Relaxed structures from a DFT study of the reaction SiH3* + H* → SiH2* + H2(g) (elimination from an adsorbed fragment; the group's H leaves with the other site's H, and its Si atom bonds to that site) at neighbouring atoms of two dimers in one row (Ge-SiH3 and Ge-H) on otherwise H-covered Si(001)-2×1

They can include metastable forms and reference structures, such as a clean host or a free molecule. Learned potentials proposed many of the starting structures, and made any amorphous part.

A slab (Ge2H50Si111), relaxed in r2SCAN+rVV10 with the first 64 atoms held:
163
Lattice="15.3748 0 0 0 15.3748 0 0 0 25" pbc="T T F"
H 1.922 0.789 6
H 5.766 0.789 6
H 9.609 0.789 6
H 13.453 0.789 6
H 1.922 3.055 6
H 5.766 3.055 6
H 9.609 3.055 6
H 13.453 3.055 6
H 1.922 4.633 6
H 5.766 4.633 6
H 9.609 4.633 6
H 13.453 4.633 6
H 1.922 6.899 6
H 5.766 6.899 6
H 9.609 6.899 6
H 13.453 6.899 6
H 1.922 8.476 6
H 5.766 8.476 6
H 9.609 8.476 6
H 13.453 8.476 6
H 1.922 10.742 6
H 5.766 10.742 6
H 9.609 10.742 6
H 13.453 10.742 6
H 1.922 12.32 6
H 5.766 12.32 6
H 9.609 12.32 6
H 13.453 12.32 6
H 1.922 14.586 6
H 5.766 14.586 6
H 9.609 14.586 6
H 13.453 14.586 6
Si 1.922 1.922 6.968
Si 5.766 1.922 6.968
Si 9.609 1.922 6.968
Si 13.453 1.922 6.968
Si 1.922 5.766 6.968
Si 5.766 5.766 6.968
Si 9.609 5.766 6.968
Si 13.453 5.766 6.968
Si 1.922 9.609 6.968
Si 5.766 9.609 6.968
Si 9.609 9.609 6.968
Si 13.453 9.609 6.968
Si 1.922 13.453 6.968
Si 5.766 13.453 6.968
Si 9.609 13.453 6.968
Si 13.453 13.453 6.968
Si 0 1.922 8.327
Si 3.844 1.922 8.327
Si 7.687 1.922 8.327
Si 11.531 1.922 8.327
Si 0 5.766 8.327
Si 3.844 5.766 8.327
Si 7.687 5.766 8.327
Si 11.531 5.766 8.327
Si 0 9.609 8.327
Si 3.844 9.609 8.327
Si 7.687 9.609 8.327
Si 11.531 9.609 8.327
Si 0 13.453 8.327
Si 3.844 13.453 8.327
Si 7.687 13.453 8.327
Si 11.531 13.453 8.327
Si 3.876 0 9.683
Si 7.655 0 9.684
Si 11.565 0 9.683
Si 15.342 0 9.684
Si 3.876 3.843 9.683
Si 7.655 3.844 9.684
Si 11.565 3.843 9.682
Si 15.343 3.843 9.683
Si 3.876 7.687 9.684
Si 7.655 7.688 9.685
Si 11.562 7.687 9.685
Si 15.342 7.687 9.684
Si 3.877 11.531 9.685
Si 7.655 11.531 9.685
Si 11.563 11.532 9.684
Si 15.342 11.531 9.684
Si 1.922 0 10.958
Si 9.612 0 10.957
Si 1.922 3.844 10.958
Si 9.612 3.843 10.956
Si 1.922 7.687 10.959
Si 9.609 7.688 10.962
Si 1.922 11.531 10.958
Si 9.609 11.532 10.961
Si 5.764 0.001 11.123
Si 13.453 0.001 11.125
Si 5.764 3.843 11.125
Si 13.454 3.842 11.123
Si 5.765 7.686 11.126
Si 13.452 7.686 11.125
Si 5.766 11.531 11.128
Si 13.452 11.533 11.124
Si 1.921 1.922 12.274
Si 9.61 1.922 12.271
Si 1.921 5.765 12.274
Si 9.609 5.762 12.274
Si 1.921 9.609 12.274
Si 9.608 9.611 12.279
Si 1.921 13.453 12.274
Si 9.609 13.455 12.276
Si 5.764 1.922 12.526
Si 13.452 1.922 12.527
Si 5.762 5.764 12.528
Si 13.452 5.762 12.524
Si 5.761 9.607 12.529
Si 13.452 9.61 12.524
Si 5.762 13.456 12.526
Si 13.452 13.455 12.526
Si 0.109 1.922 13.767
Si 3.734 1.922 13.768
Si 7.796 1.922 13.761
Si 11.421 1.922 13.767
Si 7.796 5.743 13.759
Si 0.107 5.763 13.765
Si 3.732 5.766 13.771
Si 11.423 5.76 13.767
Si 0.106 9.61 13.765
Si 3.731 9.608 13.771
Si 7.792 9.604 13.761
Si 11.425 9.611 13.77
Si 0.108 13.453 13.767
Si 3.733 13.453 13.768
Si 7.793 13.479 13.761
Si 11.423 13.456 13.77
Si 0.716 0 14.987
Si 3.125 0 14.987
Si 8.403 0.012 14.987
Si 10.811 0.003 14.989
Si 0.716 3.843 14.987
Si 3.125 3.843 14.988
Si 8.401 3.833 14.986
Si 10.81 3.841 14.989
Si 0.709 7.687 14.983
Si 3.116 7.687 14.988
Ge 8.394 7.675 15.042
Si 10.843 7.684 14.988
Si 0.715 11.531 14.986
Si 3.124 11.532 14.988
Ge 8.396 11.541 15.023
Si 10.843 11.534 14.997
H 0.18 0 16.38
H 3.66 0.001 16.381
H 7.863 0.009 16.379
H 11.347 0.005 16.382
H 0.18 3.844 16.38
H 3.66 3.843 16.382
H 7.86 3.831 16.377
H 11.346 3.842 16.383
H 0.173 7.687 16.376
H 3.635 7.688 16.387
H 11.388 7.683 16.379
H 0.179 11.53 16.38
H 3.659 11.532 16.382
H 11.388 11.534 16.386
H 7.841 11.545 16.454
H 6.077 7.674 17.242
Si 7.562 7.671 17.261
H 8.035 6.459 17.977
H 8.039 8.877 17.985
